Relaxed crystal structures

TiTcO4 (Cmmm), relaxed in r2SCAN:
{"group": "Cmmm", "cell": {"a": 6.6, "b": 6.53, "c": 2.995}, "sites": [["Ti", "2a", 0, 0, 0], ["Tc", "2c", 0.5, 0, 0.5], ["O", "4g", 0.2996, 0, 0], ["O", "4j", 0, 0.1927, 0.5]]}

GeTcO4 (Cmmm), relaxed in r2SCAN:
{"group": "Cmmm", "cell": {"a": 6.506, "b": 6.462, "c": 2.917}, "sites": [["Ge", "2a", 0, 0, 0], ["Tc", "2c", 0.5, 0, 0.5], ["O", "4g", 0.2916, 0, 0], ["O", "4j", 0, 0.1872, 0.5]]}

GeTcO4 (C2/m), relaxed in r2SCAN:
{"group": "C2/m", "cell": {"a": 9.197, "b": 5.71, "c": 4.621, "beta": 90.87}, "sites": [["Tc", "4g", 0, 0.2742, 0], ["Ge", "4i", 0.2381, 0, 0.5106], ["O", "8j", 0.1545, 0.2566, 0.3153], ["O", "4i", 0.383, 0, 0.2146], ["O", "4i", 0.0967, 0, 0.8034]]}

GeTcO4 (Cmmm), relaxed in r2SCANh:
{"group": "Cmmm", "cell": {"a": 6.435, "b": 6.462, "c": 2.921}, "sites": [["Ge", "2a", 0, 0, 0], ["Tc", "2c", 0.5, 0, 0.5], ["O", "4h", 0.187, 0, 0.5], ["O", "4i", 0, 0.2919, 0]]}

MoPO4 (Pnma), relaxed in r2SCAN:
{"group": "Pbnm", "cell": {"a": 11.075, "b": 8.192, "c": 5.859}, "sites": [["Mo", "8d", 0.1252, 0.2524, 0.0289], ["P", "4c", 0.383, 0.1068, 0.25], ["P", "4c", 0.8671, 0.0954, 0.25], ["O", "4c", 0.2738, 0.2308, 0.25], ["O", "4c", 0.4991, 0.2172, 0.25], ["O", "4c", 0.7513, 0.2071, 0.25], ["O", "4c", 0.9772, 0.2187, 0.25], ["O", "8d", 0.378, 0.0052, 0.0353], ["O", "8d", 0.8716, -0.0034, 0.0326]]}

AlOsO4 (C2/m), relaxed in r2SCAN:
{"group": "C2/m", "cell": {"a": 9.14, "b": 5.596, "c": 4.603, "beta": 92.99}, "sites": [["Os", "4g", 0, 0.2756, 0], ["Al", "4i", 0.2372, 0, 0.5105], ["O", "8j", 0.152, 0.2578, 0.3114], ["O", "4i", 0.3834, 0, 0.2126], ["O", "4i", 0.0935, 0, 0.8128]]}

GeTcO4 (P2/c), relaxed in r2SCAN:
{"group": "P2/c", "cell": {"a": 4.47, "b": 5.495, "c": 4.892, "beta": 90.11}, "sites": [["Tc", "2e", 0, 0.1412, 0.25], ["Ge", "2f", 0.5, 0.6401, 0.25], ["O", "4g", 0.249, 0.1268, 0.9094], ["O", "4g", 0.2749, 0.3882, 0.4271]]}

GeTcO4 (P21/c), relaxed in r2SCAN:
{"group": "P2_1/c", "cell": {"a": 5.433, "b": 4.597, "c": 9.737, "beta": 94.11}, "sites": [["Ge", "4e", 0.1076, 0.0124, 0.3702], ["Tc", "4e", 0.3888, 0.0012, 0.1149], ["O", "4e", 0.0996, 0.6878, 0.7019], ["O", "4e", 0.1459, 0.1843, 0.5451], ["O", "4e", 0.3282, 0.7185, 0.4427], ["O", "4e", 0.3846, 0.1937, 0.3004]]}
